Relaxed crystal structures

Li2CoI4 (I-42m), relaxed in r2SCAN+U+rVV10:
{"group": "I-42m", "cell": {"a": 6.327, "c": 11.977}, "sites": [["Li", "4d", 0, 0.5, 0.25], ["Co", "2a", 0, 0, 0], ["I", "8i", 0.2465, 0.2465, 0.1179]]}

CsCoI4 (P-1), relaxed in r2SCAN+U+rVV10:
{"group": "P-1", "cell": {"a": 6.549, "b": 7.701, "c": 10.959, "alpha": 108.09, "beta": 106.54, "gamma": 91.74}, "sites": [["Cs", "2i", 0.1727, 0.3123, 0.3203], ["Co", "2i", 0.443, 0.1504, 0.761], ["I", "2i", 0.1399, 0.7499, 0.142], ["I", "2i", 0.2811, 0.8606, 0.556], ["I", "2i", 0.3033, 0.0782, 0.9535], ["I", "2i", 0.3313, 0.4495, 0.7211]]}

CoTe2I4 (P2/c), relaxed in r2SCAN+U+rVV10:
{"group": "P2/c", "cell": {"a": 9.725, "b": 4.521, "c": 13.142, "beta": 118.19}, "sites": [["Co", "2e", 0, 0.1507, 0.25], ["Te", "4g", 1.0762, 0.8375, 0.4436], ["I", "4g", 0.2285, 0.5075, 0.2792], ["I", "4g", 0.3682, 1.0615, 0.5831]]}

CoPtI4 (P42/mcm), relaxed in r2SCAN+U+rVV10:
{"group": "P4_2/mcm", "cell": {"a": 5.779, "c": 14.479}, "sites": [["Pt", "2a", 0, 0, 0], ["Co", "2b", 0, 0, 0.25], ["I", "8o", 0.23, 0.23, 0.1264]]}

Cu2CoI4 (P-42m), relaxed in r2SCAN+U+rVV10:
{"group": "P-42m", "cell": {"a": 5.99, "c": 5.864}, "sites": [["Co", "1a", 0, 0, 0], ["Cu", "2f", 0.5, 0, 0.5], ["I", "4n", 0.2575, 0.2575, 0.2451]]}
